Relaxed surfaces of Hf6Zn6N (Fd-3m)

Miller indices refer to the conventional cell with roughly a = 11.9 Å. A slab's termination, or an adsorbate's site, needn't be the most stable one. Unless it was free, the lattice is the bulk crystal's, which may come from another functional.

A (111) slab with H added as an adsorbate (1 H, 24 Hf, 4 N and 24 Zn atoms, net moment 5 μB), relaxed in r2SCAN with the first 26 atoms held:
53
Lattice="8.4159 0 0 -4.2079 7.2884 0 0 0 27.9217" pbc="T T F"
Zn 6.312 1.215 6.296
Hf -2.104 4.261 6.757
Hf -3.674 6.98 6.757
Hf -0.534 6.98 6.757
Zn 2.104 2.111 6.87
Zn 0.776 4.411 6.87
Zn 3.432 4.411 6.87
N -2.104 6.074 8.021
Hf -0.517 2.131 8.367
Hf 4.725 2.131 8.367
Hf 2.104 6.671 8.367
Zn 2.104 3.644 8.907
Hf 2.104 0.656 9.287
Hf -0.484 5.138 9.287
Hf 4.692 5.138 9.287
N 6.312 1.215 9.735
Zn 0.732 2.852 10.881
Zn 3.476 2.852 10.881
Zn 2.104 5.228 10.881
Hf 4.71 0.29 11.031
Hf 7.913 0.29 11.031
Hf 6.312 3.064 11.031
Zn -2.104 6.074 11.479
Zn 2.104 1.215 12.3
Zn 0 4.859 12.3
Zn 4.208 4.859 12.3
Zn 2.104 3.644 13.108
Hf -0.51 2.135 13.552
Hf 4.717 2.135 13.552
Hf 2.104 6.662 13.552
Zn -2.104 4.48 13.696
Zn -3.484 6.87 13.696
Zn -0.724 6.87 13.696
N 6.312 1.215 14.905
Hf 2.104 1.788 15.276
Hf 0.497 4.572 15.276
Hf 3.711 4.572 15.276
Zn -2.104 6.074 15.691
Hf 4.7 0.284 16.163
Hf 7.924 0.284 16.163
Hf 6.312 3.076 16.163
N 2.104 3.644 16.508
Zn 2.104 0.368 17.719
Zn -0.734 5.282 17.719
Zn 4.941 5.283 17.719
Hf 0.543 2.743 17.863
Hf 3.665 2.743 17.863
Hf 2.104 5.446 17.863
Zn 6.312 1.215 18.397
Zn 4.264 0.032 18.959
Zn 8.359 0.033 18.959
H 2.103 3.645 18.972
Zn 6.312 3.579 18.959

A (111) slab with H added as an adsorbate (1 H, 24 Hf, 4 N and 24 Zn atoms, net moment 5.2 μB), relaxed in r2SCAN with the first 26 atoms held:
53
Lattice="8.4159 0 0 -4.2079 7.2884 0 0 0 27.9217" pbc="T T F"
Zn 4.252 0.026 6.444
Zn 8.371 0.026 6.444
Zn 6.312 3.593 6.444
Zn 6.312 1.215 6.987
Hf 0.523 2.731 7.56
Hf 3.685 2.731 7.56
Hf 2.104 5.47 7.56
Zn 2.104 0.373 7.695
Zn -0.729 5.28 7.695
Zn 4.937 5.28 7.695
N 2.104 3.644 8.858
Hf 4.707 0.288 9.243
Hf 7.917 0.288 9.243
Hf 6.312 3.068 9.243
Zn -2.104 6.074 9.709
Hf 2.104 1.795 10.134
Hf 0.503 4.569 10.134
Hf 3.705 4.569 10.134
N 6.312 1.215 10.545
Zn -2.104 4.489 11.702
Zn -3.476 6.866 11.702
Zn -0.732 6.866 11.702
Hf -0.503 2.139 11.852
Hf 4.71 2.139 11.852
Hf 2.104 6.654 11.852
Zn 2.104 3.644 12.3
Zn 2.104 1.211 13.116
Zn -0.003 4.861 13.116
Zn 4.211 4.861 13.116
Zn -2.104 6.074 13.959
Hf 4.716 0.293 14.361
Hf 7.908 0.293 14.361
Hf 6.312 3.058 14.361
Zn 0.72 2.845 14.517
Zn 3.488 2.845 14.517
Zn 2.104 5.242 14.517
N 6.312 1.215 15.663
Hf 2.104 0.67 16.135
Hf -0.471 5.131 16.135
Hf 4.679 5.131 16.135
Zn 2.104 3.644 16.494
Hf -0.521 2.129 17.037
Hf 4.729 2.129 17.037
Hf 2.104 6.675 17.037
N -2.104 6.074 17.362
Zn 2.104 2.116 18.545
Zn 0.781 4.408 18.545
Zn 3.427 4.408 18.545
Hf -2.104 4.275 18.648
Hf -3.662 6.973 18.648
Hf -0.546 6.973 18.648
Zn 6.312 1.215 19.079
H -2.104 6.074 19.815

A (111) slab with OH added as an adsorbate (1 H, 24 Hf, 4 N, 1 O and 24 Zn atoms, net moment 3 μB), relaxed in r2SCAN with the first 26 atoms held:
54
Lattice="8.4159 0 0 -4.2079 7.2884 0 0 0 27.9217" pbc="T T F"
Zn 6.312 1.215 6.296
Hf -2.104 4.261 6.757
Hf -3.674 6.98 6.757
Hf -0.534 6.98 6.757
Zn 2.104 2.111 6.87
Zn 0.776 4.411 6.87
Zn 3.432 4.411 6.87
N -2.104 6.074 8.021
Hf -0.517 2.131 8.367
Hf 4.725 2.131 8.367
Hf 2.104 6.671 8.367
Zn 2.104 3.644 8.907
Hf 2.104 0.656 9.287
Hf -0.484 5.138 9.287
Hf 4.692 5.138 9.287
N 6.312 1.215 9.735
Zn 0.732 2.852 10.881
Zn 3.476 2.852 10.881
Zn 2.104 5.228 10.881
Hf 4.71 0.29 11.031
Hf 7.913 0.29 11.031
Hf 6.312 3.064 11.031
Zn -2.104 6.074 11.479
Zn 2.104 1.215 12.3
Zn 0 4.859 12.3
Zn 4.208 4.859 12.3
Zn 2.104 3.644 13.115
Hf -0.505 2.138 13.552
Hf 4.712 2.138 13.552
Hf 2.104 6.657 13.552
Zn -2.104 4.482 13.698
Zn -3.483 6.87 13.698
Zn -0.726 6.87 13.698
N 6.311 1.215 14.895
Hf 2.104 1.79 15.284
Hf 0.498 4.572 15.284
Hf 3.709 4.572 15.284
Zn -2.105 6.074 15.691
Hf 4.701 0.285 16.145
Hf 7.922 0.285 16.145
Hf 6.311 3.075 16.145
N 2.103 3.644 16.553
Zn 2.103 0.363 17.701
Zn -0.738 5.285 17.7
Zn 4.944 5.285 17.701
Hf 0.505 2.722 17.872
Hf 3.701 2.722 17.873
Hf 2.103 5.489 17.873
Zn 6.311 1.215 18.388
Zn 4.249 0.024 18.953
Zn 8.373 0.024 18.953
Zn 6.311 3.596 18.953
O 2.103 3.645 19.155
H 2.103 3.645 20.118

A (111) slab with N added as an adsorbate (24 Hf, 5 N and 24 Zn atoms, net moment 3.1 μB), relaxed in r2SCAN with the first 26 atoms held:
53
Lattice="8.4159 0 0 -4.2079 7.2884 0 0 0 27.9217" pbc="T T F"
Zn 6.312 1.215 6.296
Hf -2.104 4.261 6.757
Hf -3.674 6.98 6.757
Hf -0.534 6.98 6.757
Zn 2.104 2.111 6.87
Zn 0.776 4.411 6.87
Zn 3.432 4.411 6.87
N -2.104 6.074 8.021
Hf -0.517 2.131 8.367
Hf 4.725 2.131 8.367
Hf 2.104 6.671 8.367
Zn 2.104 3.644 8.907
Hf 2.104 0.656 9.287
Hf -0.484 5.138 9.287
Hf 4.692 5.138 9.287
N 6.312 1.215 9.735
Zn 0.732 2.852 10.881
Zn 3.476 2.852 10.881
Zn 2.104 5.228 10.881
Hf 4.71 0.29 11.031
Hf 7.913 0.29 11.031
Hf 6.312 3.064 11.031
Zn -2.104 6.074 11.479
Zn 2.104 1.215 12.3
Zn 0 4.859 12.3
Zn 4.208 4.859 12.3
Zn 2.104 3.644 13.085
Hf -0.507 2.136 13.561
Hf 4.714 2.137 13.561
Hf 2.103 6.658 13.561
Zn -2.104 4.476 13.701
Zn -3.487 6.872 13.701
Zn -0.722 6.872 13.7
N 6.311 1.214 14.9
Hf 2.103 1.805 15.283
Hf 0.511 4.563 15.283
Hf 3.696 4.563 15.282
Zn -2.104 6.073 15.68
Hf 4.7 0.283 16.16
Hf 7.923 0.284 16.161
Hf 6.312 3.075 16.161
N 2.104 3.644 16.416
Zn 2.103 0.364 17.674
Zn -0.736 5.282 17.674
Zn 4.943 5.283 17.674
Hf 0.565 2.755 18.017
Hf 3.642 2.755 18.016
Hf 2.103 5.419 18.016
Zn 6.312 1.214 18.417
Zn 4.254 0.027 18.954
Zn 8.368 0.025 18.957
N 2.105 3.643 19.015
Zn 6.31 3.59 18.958

A (111) slab with N added as an adsorbate (24 Hf, 5 N and 24 Zn atoms, net moment 3.4 μB), relaxed in r2SCAN with the first 26 atoms held:
53
Lattice="8.4159 0 0 -4.2079 7.2884 0 0 0 27.9217" pbc="T T F"
Zn 4.252 0.026 6.444
Zn 8.371 0.026 6.444
Zn 6.312 3.593 6.444
Zn 6.312 1.215 6.987
Hf 0.523 2.731 7.56
Hf 3.685 2.731 7.56
Hf 2.104 5.47 7.56
Zn 2.104 0.373 7.695
Zn -0.729 5.28 7.695
Zn 4.937 5.28 7.695
N 2.104 3.644 8.858
Hf 4.707 0.288 9.243
Hf 7.917 0.288 9.243
Hf 6.312 3.068 9.243
Zn -2.104 6.074 9.709
Hf 2.104 1.795 10.134
Hf 0.503 4.569 10.134
Hf 3.705 4.569 10.134
N 6.312 1.215 10.545
Zn -2.104 4.489 11.702
Zn -3.476 6.866 11.702
Zn -0.732 6.866 11.702
Hf -0.503 2.139 11.852
Hf 4.71 2.139 11.852
Hf 2.104 6.654 11.852
Zn 2.104 3.644 12.3
Zn 2.104 1.213 13.116
Zn -0.001 4.859 13.116
Zn 4.209 4.859 13.116
Zn -2.104 6.073 13.936
Hf 4.716 0.293 14.365
Hf 7.907 0.293 14.365
Hf 6.312 3.056 14.365
Zn 0.711 2.839 14.52
Zn 3.497 2.839 14.52
Zn 2.104 5.251 14.519
N 6.312 1.214 15.667
Hf 2.104 0.66 16.15
Hf -0.48 5.135 16.15
Hf 4.687 5.135 16.15
Zn 2.104 3.643 16.462
Hf -0.526 2.125 17.05
Hf 4.734 2.125 17.051
Hf 2.104 6.679 17.051
N -2.105 6.073 17.271
Zn 2.104 2.126 18.486
Zn 0.789 4.402 18.485
Zn 3.418 4.402 18.485
Hf -2.104 4.309 18.758
Hf -3.632 6.954 18.759
Hf -0.578 6.954 18.759
Zn 6.313 1.214 19.117
N -2.105 6.072 19.824

A (111) slab with N added as an adsorbate (24 Hf, 5 N and 24 Zn atoms), relaxed in RPBE with the first 37 atoms held:
53
Lattice="8.5577 0 0 -4.2789 7.4112 0 0 0 28.1155" pbc="T T F"
Zn 4.321 0.025 6.397
Zn 8.515 0.025 6.397
Zn 6.418 3.656 6.397
Zn 6.418 1.235 7.012
Hf 0.543 2.784 7.61
Hf 3.736 2.784 7.61
Hf 2.139 5.55 7.61
Zn 2.139 0.404 7.704
Zn -0.72 5.356 7.704
Zn 4.999 5.356 7.704
N 2.139 3.706 8.918
Hf 4.799 0.3 9.295
Hf 8.037 0.3 9.295
Hf 6.418 3.105 9.295
Zn -2.139 6.176 9.744
Hf 2.139 1.836 10.192
Hf 0.52 4.64 10.192
Hf 3.758 4.64 10.192
N 6.418 1.235 10.617
Zn -2.139 4.542 11.786
Zn -3.554 6.993 11.786
Zn -0.725 6.993 11.786
Hf -0.52 2.17 11.939
Hf 4.799 2.17 11.939
Hf 2.139 6.777 11.939
Zn 2.139 3.706 12.378
Zn 2.139 1.235 13.237
Zn 0 4.941 13.237
Zn 4.279 4.941 13.237
Zn -2.139 6.176 14.097
Hf 4.799 0.3 14.536
Hf 8.037 0.3 14.536
Hf 6.418 3.105 14.536
Zn 0.725 2.889 14.688
Zn 3.554 2.889 14.688
Zn 2.139 5.339 14.688
N 6.418 1.235 15.858
Hf 2.14 0.672 16.335
Hf -0.487 5.222 16.335
Hf 4.767 5.222 16.335
Zn 2.14 3.706 16.669
Hf -0.542 2.157 17.241
Hf 4.821 2.157 17.242
Hf 2.14 6.802 17.241
N -2.139 6.176 17.437
Zn 2.139 2.147 18.736
Zn 0.79 4.485 18.736
Zn 3.489 4.485 18.736
Hf -2.139 4.399 18.942
Hf -3.678 7.064 18.942
Hf -0.601 7.064 18.942
Zn 6.42 1.234 19.37
N -2.139 6.176 20.026

A (111) slab with N added as an adsorbate (24 Hf, 5 N and 24 Zn atoms), relaxed in RPBE with the first 38 atoms held:
53
Lattice="8.5577 0 0 -4.2789 7.4112 0 0 0 28.1155" pbc="T T F"
Zn 6.418 1.235 6.234
Hf -2.139 4.357 6.804
Hf -3.715 7.086 6.804
Hf -0.564 7.086 6.804
Zn 2.139 2.124 6.852
Zn 0.769 4.497 6.852
Zn 3.509 4.497 6.852
N -2.139 6.176 8.079
Hf -0.539 2.159 8.386
Hf 4.818 2.159 8.386
Hf 2.139 6.799 8.386
Zn 2.139 3.706 8.929
Hf 2.139 0.634 9.333
Hf -0.52 5.241 9.333
Hf 4.799 5.241 9.333
N 6.418 1.235 9.758
Zn 0.725 2.889 10.927
Zn 3.554 2.889 10.927
Zn 2.139 5.339 10.927
Hf 4.799 0.3 11.08
Hf 8.037 0.3 11.08
Hf 6.418 3.105 11.08
Zn -2.139 6.176 11.519
Zn 2.139 1.235 12.378
Zn 0 4.941 12.378
Zn 4.279 4.941 12.378
Zn 2.139 3.706 13.237
Hf -0.52 2.17 13.677
Hf 4.799 2.17 13.677
Hf 2.139 6.777 13.677
Zn -2.139 4.542 13.829
Zn -3.554 6.993 13.829
Zn -0.725 6.993 13.829
N 6.418 1.235 14.998
Hf 2.139 1.836 15.423
Hf 0.52 4.64 15.423
Hf 3.758 4.64 15.423
Zn -2.139 6.176 15.872
Hf 4.793 0.298 16.306
Hf 8.043 0.297 16.306
Hf 6.418 3.112 16.306
N 2.14 3.706 16.559
Zn 2.139 0.393 17.868
Zn -0.73 5.363 17.867
Zn 5.009 5.363 17.868
Hf 0.586 2.809 18.163
Hf 3.693 2.809 18.164
Hf 2.14 5.5 18.162
Zn 6.418 1.235 18.573
Zn 4.332 0.03 19.199
Zn 8.505 0.031 19.2
Zn 6.419 3.644 19.2
N 2.139 3.707 19.183

A (111) slab with Cl added as an adsorbate (1 Cl, 24 Hf, 4 N and 24 Zn atoms, net moment 5.4 μB), relaxed in r2SCAN with the first 26 atoms held:
53
Lattice="8.4159 0 0 -4.2079 7.2884 0 0 0 27.9217" pbc="T T F"
Zn 4.252 0.026 6.444
Zn 8.371 0.026 6.444
Zn 6.312 3.593 6.444
Zn 6.312 1.215 6.987
Hf 0.523 2.731 7.56
Hf 3.685 2.731 7.56
Hf 2.104 5.47 7.56
Zn 2.104 0.373 7.695
Zn -0.729 5.28 7.695
Zn 4.937 5.28 7.695
N 2.104 3.644 8.858
Hf 4.707 0.288 9.243
Hf 7.917 0.288 9.243
Hf 6.312 3.068 9.243
Zn -2.104 6.074 9.709
Hf 2.104 1.795 10.134
Hf 0.503 4.569 10.134
Hf 3.705 4.569 10.134
N 6.312 1.215 10.545
Zn -2.104 4.489 11.702
Zn -3.476 6.866 11.702
Zn -0.732 6.866 11.702
Hf -0.503 2.139 11.852
Hf 4.71 2.139 11.852
Hf 2.104 6.654 11.852
Zn 2.104 3.644 12.3
Zn 2.104 1.209 13.118
Zn -0.005 4.862 13.118
Zn 4.213 4.862 13.118
Zn -2.104 6.074 13.968
Hf 4.714 0.292 14.36
Hf 7.909 0.292 14.36
Hf 6.312 3.059 14.36
Zn 0.718 2.844 14.513
Zn 3.49 2.844 14.513
Zn 2.104 5.245 14.513
N 6.312 1.215 15.662
Hf 2.104 0.662 16.148
Hf -0.478 5.135 16.147
Hf 4.686 5.135 16.148
Zn 2.104 3.644 16.469
Hf -0.519 2.13 17.032
Hf 4.727 2.13 17.033
Hf 2.104 6.673 17.032
N -2.104 6.073 17.434
Zn 2.104 2.126 18.514
Zn 0.789 4.403 18.514
Zn 3.419 4.404 18.514
Hf -2.104 4.219 18.65
Hf -3.71 7.001 18.65
Hf -0.497 7.001 18.65
Zn 6.312 1.215 19.083
Cl -2.105 6.074 20.591

A (111) slab with Cl added as an adsorbate (1 Cl, 24 Hf, 4 N and 24 Zn atoms, net moment 2.7 μB), relaxed in r2SCAN with the first 26 atoms held:
53
Lattice="8.4159 0 0 -4.2079 7.2884 0 0 0 27.9217" pbc="T T F"
Zn 6.312 1.215 6.296
Hf -2.104 4.261 6.757
Hf -3.674 6.98 6.757
Hf -0.534 6.98 6.757
Zn 2.104 2.111 6.87
Zn 0.776 4.411 6.87
Zn 3.432 4.411 6.87
N -2.104 6.074 8.021
Hf -0.517 2.131 8.367
Hf 4.725 2.131 8.367
Hf 2.104 6.671 8.367
Zn 2.104 3.644 8.907
Hf 2.104 0.656 9.287
Hf -0.484 5.138 9.287
Hf 4.692 5.138 9.287
N 6.312 1.215 9.735
Zn 0.732 2.852 10.881
Zn 3.476 2.852 10.881
Zn 2.104 5.228 10.881
Hf 4.71 0.29 11.031
Hf 7.913 0.29 11.031
Hf 6.312 3.064 11.031
Zn -2.104 6.074 11.479
Zn 2.104 1.215 12.3
Zn 0 4.859 12.3
Zn 4.208 4.859 12.3
Zn 2.104 3.644 13.118
Hf -0.508 2.136 13.551
Hf 4.716 2.136 13.551
Hf 2.104 6.661 13.551
Zn -2.104 4.48 13.697
Zn -3.485 6.871 13.697
Zn -0.723 6.871 13.697
N 6.312 1.215 14.887
Hf 2.104 1.796 15.283
Hf 0.503 4.568 15.283
Hf 3.705 4.568 15.283
Zn -2.104 6.074 15.682
Hf 4.708 0.289 16.158
Hf 7.916 0.289 16.158
Hf 6.312 3.067 16.158
N 2.104 3.644 16.585
Zn 2.104 0.366 17.681
Zn -0.735 5.283 17.681
Zn 4.943 5.283 17.681
Hf 0.494 2.715 17.857
Hf 3.714 2.715 17.857
Hf 2.104 5.503 17.857
Zn 6.312 1.215 18.379
Zn 4.24 0.018 18.938
Zn 8.384 0.018 18.938
Zn 6.312 3.608 18.938
Cl 2.104 3.644 19.727

A (111) slab with S added as an adsorbate (24 Hf, 4 N, 1 S and 24 Zn atoms, net moment 4.4 μB), relaxed in r2SCAN with the first 26 atoms held:
53
Lattice="8.4159 0 0 -4.2079 7.2884 0 0 0 27.9217" pbc="T T F"
Zn 4.252 0.026 6.444
Zn 8.371 0.026 6.444
Zn 6.312 3.593 6.444
Zn 6.312 1.215 6.987
Hf 0.523 2.731 7.56
Hf 3.685 2.731 7.56
Hf 2.104 5.47 7.56
Zn 2.104 0.373 7.695
Zn -0.729 5.28 7.695
Zn 4.937 5.28 7.695
N 2.104 3.644 8.858
Hf 4.707 0.288 9.243
Hf 7.917 0.288 9.243
Hf 6.312 3.068 9.243
Zn -2.104 6.074 9.709
Hf 2.104 1.795 10.134
Hf 0.503 4.569 10.134
Hf 3.705 4.569 10.134
N 6.312 1.215 10.545
Zn -2.104 4.489 11.702
Zn -3.476 6.866 11.702
Zn -0.732 6.866 11.702
Hf -0.503 2.139 11.852
Hf 4.71 2.139 11.852
Hf 2.104 6.654 11.852
Zn 2.104 3.644 12.3
Zn 2.104 1.209 13.119
Zn -0.005 4.862 13.119
Zn 4.213 4.862 13.119
Zn -2.104 6.074 13.962
Hf 4.713 0.292 14.361
Hf 7.911 0.292 14.362
Hf 6.312 3.061 14.361
Zn 0.714 2.842 14.512
Zn 3.494 2.842 14.512
Zn 2.104 5.249 14.512
N 6.311 1.215 15.656
Hf 2.104 0.649 16.155
Hf -0.489 5.141 16.154
Hf 4.698 5.141 16.155
Zn 2.104 3.644 16.448
Hf -0.524 2.128 17.034
Hf 4.731 2.127 17.036
Hf 2.103 6.678 17.034
N -2.103 6.073 17.415
Zn 2.105 2.13 18.482
Zn 0.794 4.401 18.483
Zn 3.416 4.401 18.482
Hf -2.1 4.252 18.712
Hf -3.682 6.985 18.711
Hf -0.524 6.981 18.712
Zn 6.312 1.215 19.083
S -2.11 6.077 20.503

A (111) slab with S added as an adsorbate (24 Hf, 4 N, 1 S and 24 Zn atoms, net moment 3.2 μB), relaxed in r2SCAN with the first 26 atoms held:
53
Lattice="8.4159 0 0 -4.2079 7.2884 0 0 0 27.9217" pbc="T T F"
Zn 6.312 1.215 6.296
Hf -2.104 4.261 6.757
Hf -3.674 6.98 6.757
Hf -0.534 6.98 6.757
Zn 2.104 2.111 6.87
Zn 0.776 4.411 6.87
Zn 3.432 4.411 6.87
N -2.104 6.074 8.021
Hf -0.517 2.131 8.367
Hf 4.725 2.131 8.367
Hf 2.104 6.671 8.367
Zn 2.104 3.644 8.907
Hf 2.104 0.656 9.287
Hf -0.484 5.138 9.287
Hf 4.692 5.138 9.287
N 6.312 1.215 9.735
Zn 0.732 2.852 10.881
Zn 3.476 2.852 10.881
Zn 2.104 5.228 10.881
Hf 4.71 0.29 11.031
Hf 7.913 0.29 11.031
Hf 6.312 3.064 11.031
Zn -2.104 6.074 11.479
Zn 2.104 1.215 12.3
Zn 0 4.859 12.3
Zn 4.208 4.859 12.3
Zn 2.104 3.644 13.11
Hf -0.509 2.135 13.555
Hf 4.717 2.135 13.555
Hf 2.104 6.66 13.555
Zn -2.104 4.475 13.7
Zn -3.487 6.872 13.7
Zn -0.721 6.872 13.7
N 6.312 1.214 14.89
Hf 2.104 1.805 15.283
Hf 0.512 4.563 15.283
Hf 3.696 4.563 15.283
Zn -2.104 6.072 15.668
Hf 4.707 0.287 16.166
Hf 7.916 0.287 16.166
Hf 6.312 3.066 16.168
N 2.104 3.643 16.56
Zn 2.104 0.355 17.654
Zn -0.744 5.286 17.656
Zn 4.952 5.286 17.656
Hf 0.523 2.73 17.922
Hf 3.685 2.73 17.922
Hf 2.104 5.469 17.922
Zn 6.312 1.214 18.381
Zn 4.246 0.022 18.932
Zn 8.378 0.022 18.932
Zn 6.312 3.599 18.935
S 2.104 3.644 19.669

A (111) slab (24 Hf, 4 N and 24 Zn atoms, net moment 5.4 μB), relaxed in r2SCAN with the first 21 atoms held:
52
Lattice="8.4159 0 0 -4.2079 7.2884 0 0 0 27.9217" pbc="T T F"
Hf 2.104 1.795 11.384
Hf 0.503 4.569 11.384
Hf 3.705 4.569 11.384
N 6.312 1.215 11.795
Zn -2.104 4.489 12.952
Zn -3.476 6.866 12.952
Zn -0.732 6.866 12.952
Hf -0.503 2.139 13.102
Hf 4.71 2.139 13.102
Hf 2.104 6.654 13.102
Zn 2.104 3.644 13.55
Zn 2.104 1.215 14.372
Zn 0 4.859 14.372
Zn 4.208 4.859 14.372
Zn -2.104 6.074 15.193
Hf 4.71 0.29 15.641
Hf 7.913 0.29 15.641
Hf 6.312 3.064 15.641
Zn 0.732 2.852 15.791
Zn 3.476 2.852 15.791
Zn 2.104 5.228 15.791
Zn 4.252 0.026 7.694
Zn 8.372 0.026 7.694
Zn 6.312 3.593 7.694
Zn 6.312 1.215 8.237
Hf 0.523 2.731 8.81
Hf 3.685 2.731 8.81
Hf 2.104 5.47 8.81
Zn 2.104 0.373 8.945
Zn -0.729 5.28 8.945
Zn 4.937 5.28 8.945
N 2.104 3.644 10.109
Hf 4.707 0.288 10.493
Hf 7.917 0.288 10.493
Hf 6.312 3.068 10.493
Zn -2.104 6.074 10.959
N 6.312 1.215 16.937
Hf 2.104 0.656 17.385
Hf -0.484 5.138 17.385
Hf 4.692 5.138 17.385
Zn 2.104 3.644 17.764
Hf -0.517 2.131 18.304
Hf 4.725 2.131 18.304
Hf 2.104 6.67 18.304
N -2.104 6.074 18.651
Zn 2.104 2.111 19.802
Zn 0.776 4.411 19.802
Zn 3.432 4.411 19.802
Hf -2.104 4.261 19.914
Hf -3.674 6.98 19.914
Hf -0.534 6.98 19.914
Zn 6.312 1.215 20.376

A (311) slab (36 Hf, 6 N and 36 Zn atoms, net moment 8.1 μB), relaxed in r2SCAN with the first 28 atoms held:
78
Lattice="8.4159 0 0 -4.2079 13.9561 0 0 0 25.5714" pbc="T T F"
Hf 2.104 8.55 10.894
Zn -2.104 10.784 11.089
Hf 2.104 13.019 11.283
Zn -3.476 12.908 11.517
Zn -0.732 12.908 11.517
Hf -0.503 1.723 11.751
Hf 4.71 1.723 11.751
Hf 2.104 3.475 11.791
Zn 6.312 6.592 11.83
N 6.312 3.172 12.434
Hf 0.503 10.604 12.649
Hf 3.705 10.604 12.649
Zn 2.104 6.151 12.766
Zn 2.104 0.634 12.883
Zn 0 7.612 12.883
Zn 4.208 7.612 12.883
Zn -2.104 9.074 13
Hf -0.503 4.62 13.117
Hf 4.71 4.62 13.117
N 2.104 12.053 13.331
Zn 2.104 8.633 13.936
Hf -2.104 11.75 13.974
Hf 0.503 13.502 14.014
Hf 3.705 13.502 14.014
Zn 0.732 2.317 14.248
Zn 3.476 2.317 14.248
Hf 6.312 2.206 14.483
Zn 2.104 4.441 14.677
Zn 6.312 3.398 7.692
Hf 2.104 5.519 7.869
Zn -0.702 5.452 7.975
Zn 4.91 5.452 7.975
Hf 0.528 8.159 8.22
Hf 3.68 8.159 8.22
Hf -2.104 9.871 8.348
Zn 2.104 13.13 8.397
N 2.104 9.53 8.865
Hf 0.498 3.097 9.092
Hf 3.71 3.097 9.092
Zn -2.104 12.535 9.12
Zn -2.104 7.139 9.176
Zn 0.034 0.077 9.284
Zn 4.174 0.077 9.284
Zn 6.312 1.536 9.36
Hf 0.517 10.996 9.466
Hf 3.691 10.996 9.466
N 2.104 4.518 9.808
Zn 2.104 1.066 10.317
Hf 6.312 4.172 10.428
Hf 0.483 5.956 10.449
Hf 3.725 5.956 10.449
Zn -0.715 8.684 10.676
Zn 4.922 8.684 10.676
Hf 6.312 6.675 14.827
Zn 0.715 6.548 15.086
Zn 3.493 6.548 15.086
Hf -0.472 9.287 15.327
Hf 4.68 9.287 15.327
Hf 2.104 11.078 15.374
Zn 2.104 0.209 15.455
N -2.104 10.722 15.953
Hf -0.516 4.224 16.295
Hf 4.724 4.224 16.295
Zn 2.104 13.65 16.415
Zn 0.028 1.19 16.484
Zn 4.18 1.19 16.484
Zn 2.104 2.679 16.644
Zn 2.104 8.062 16.607
Hf -0.513 12.129 16.664
Hf 4.721 12.129 16.664
N 6.312 5.7 16.879
Zn 6.312 2.077 17.351
Hf 2.104 5.348 17.412
Hf -0.533 7.062 17.525
Hf 4.741 7.062 17.525
Zn 0.783 9.867 17.714
Zn 3.424 9.867 17.714
Hf -2.104 9.698 17.885

A (100) slab (24 Hf, 4 N and 24 Zn atoms, net moment 5.7 μB), relaxed in r2SCAN:
52
Lattice="8.4159 0 0 0 8.4159 0 0 0 26.9018" pbc="T T F"
Zn 4.414 0 7.635
Zn 2.146 1.381 8.019
Zn 2.146 7.035 8.019
Hf 2.105 4.208 8.4
Hf 4.736 2.639 8.975
Hf 7.912 2.652 8.952
N 6.331 4.208 8.958
Hf 4.736 5.776 8.975
Hf 7.912 5.764 8.952
Hf 6.276 0 9.71
Zn 0.685 0 9.801
Zn 3.434 0 10.053
Zn 2.086 2.112 10.482
Zn 2.086 6.304 10.482
Zn 0.7 4.208 10.989
Zn 3.489 4.208 11
Hf 6.304 4.208 11.269
Hf 7.899 1.6 11.911
Hf 7.899 6.815 11.911
N 6.284 0 11.958
Hf 4.686 1.608 11.964
Hf 4.686 6.808 11.964
Hf 2.086 0 12.683
Zn 2.089 2.829 12.949
Zn 2.089 5.587 12.949
Zn 8.399 4.208 13.438
Zn 4.191 4.208 13.464
Zn 6.297 2.829 13.953
Zn 6.297 5.587 13.953
Hf 6.294 0 14.219
N 2.076 0 14.943
Hf 0.478 1.608 14.938
Hf 0.478 6.808 14.938
Hf 3.692 1.6 14.991
Hf 3.692 6.815 14.991
Hf 2.096 4.208 15.632
Zn 4.907 4.208 15.913
Zn 7.697 4.208 15.902
Zn 6.294 2.112 16.42
Zn 6.294 6.304 16.42
Zn 7.642 0 16.849
Zn 4.893 0 17.101
Hf 2.068 0 17.192
Hf 0.528 2.639 17.927
Hf 3.704 2.652 17.95
N 2.123 4.208 17.944
Hf 0.528 5.776 17.927
Hf 3.704 5.764 17.95
Hf 6.312 4.208 18.501
Zn 6.354 1.381 18.883
Zn 6.354 7.035 18.883
Zn 0.206 0 19.267
